Relaxed point defects in Sr3W2O9 (C2/c)

Each is one defect in a periodic cell, named by the atoms that it adds and removes. Nearby atoms may have rearranged, and its site needn't be the most stable one. Unless it was free, the lattice is the bulk crystal's, which may come from another functional.

One O vacancy (O71Sr24W16), relaxed in HSE06:
111
Lattice="-9.658 -5.5989 -0.0285 -9.658 5.5989 -0.0285 3.1803 0 -13.4317" pbc="T T T"
Sr -5.619 -1.368 -12.63
Sr -0.945 1.338 -12.593
Sr -10.487 1.405 -12.639
Sr -5.667 4.14 -12.619
O -12.692 0.097 -12.275
O -3.155 0.054 -12.284
O -7.948 2.897 -12.281
O -5.61 -4.555 -12.236
O -3.463 -2.803 -12.167
O -10.499 -1.762 -12.179
O -0.822 -1.638 -12.23
O 1.305 0.05 -12.153
O -5.656 1.191 -12.222
O -3.485 2.799 -12.159
O -7.752 -2.66 -12.14
O -8.196 -0.023 -12.074
W -8.897 -1.498 -11.358
W -13.711 1.322 -11.37
W -8.915 4.156 -11.372
W -4.084 1.314 -11.332
O -14.43 -0.496 -10.304
O -4.777 -0.409 -10.254
O -9.661 2.33 -10.326
O -9.534 -3.234 -10.222
O -2.344 1.328 -10.172
Sr -7.273 -4.302 -10.102
Sr -12.097 -1.475 -10.125
Sr -2.448 -1.475 -10.08
Sr -7.273 1.438 -10.102
O -7.273 4.14 -10.102
O -5.012 -3.234 -9.982
O -9.769 -0.409 -9.951
O -12.202 1.328 -10.033
O -0.115 -0.496 -9.901
O -4.885 2.33 -9.879
W -10.462 1.314 -8.872
W -5.649 -1.498 -8.847
W -0.834 1.322 -8.834
W -5.63 4.156 -8.832
O -6.794 -2.66 -8.065
O -15.851 0.05 -8.051
O -6.35 -0.023 -8.13
O -8.936 -4.555 -7.969
O -11.082 -2.803 -8.038
O -4.047 -1.762 -8.026
O -13.724 -1.638 -7.974
O -8.89 1.191 -7.983
O -11.06 2.799 -8.046
O -11.39 0.054 -7.921
O -1.854 0.097 -7.93
O -6.598 2.897 -7.924
Sr -8.927 -1.368 -7.575
Sr -13.6 1.338 -7.612
Sr -4.059 1.405 -7.566
Sr -8.879 4.14 -7.585
Sr -7.298 -4.187 -5.957
Sr -12.087 -1.418 -5.904
Sr -2.46 -1.385 -5.915
Sr -7.267 1.41 -5.899
O -9.53 -2.89 -5.555
O -4.727 -0.086 -5.61
O -5.122 -2.826 -5.5
O -7.251 -1.124 -5.503
O -14.28 -0.102 -5.532
O -9.923 -0.019 -5.456
O -12.054 1.697 -5.515
O -2.41 1.652 -5.471
O -9.491 2.708 -5.541
O -7.205 4.486 -5.522
O -0.263 -0.031 -5.42
O -5.063 2.79 -5.427
W -5.661 -1.343 -4.659
W -10.489 -4.146 -4.634
W -15.311 -1.326 -4.648
W -10.485 1.467 -4.637
O -11.221 -2.295 -3.574
O -16.037 0.508 -3.623
O -6.363 0.506 -3.574
O -11.184 3.301 -3.574
O -4.007 -1.331 -3.456
O -8.863 -4.128 -3.386
Sr -8.863 -1.348 -3.386
O -8.863 1.447 -3.386
Sr -13.693 1.46 -3.417
Sr -4.033 1.46 -3.356
Sr -8.863 4.257 -3.386
O -13.719 -1.331 -3.317
O -6.504 -2.295 -3.199
O -11.363 0.506 -3.199
O -6.542 3.301 -3.199
O -1.689 0.508 -3.15
W -7.237 -4.146 -2.138
W -12.065 -1.343 -2.114
W -2.415 -1.326 -2.125
W -7.241 1.467 -2.136
O -17.463 -0.031 -1.353
O -12.604 -2.826 -1.273
O -10.475 -1.124 -1.27
O -7.803 -0.019 -1.317
O -15.316 1.652 -1.302
O -5.672 1.697 -1.258
O -12.663 2.79 -1.346
O -10.521 4.486 -1.251
O -8.196 -2.89 -1.218
O -12.999 -0.086 -1.163
O -3.446 -0.102 -1.241
O -8.235 2.708 -1.232
Sr -15.266 -1.385 -0.858
Sr -5.639 -1.418 -0.869
Sr -10.459 1.41 -0.874
Sr -10.428 -4.187 -0.816
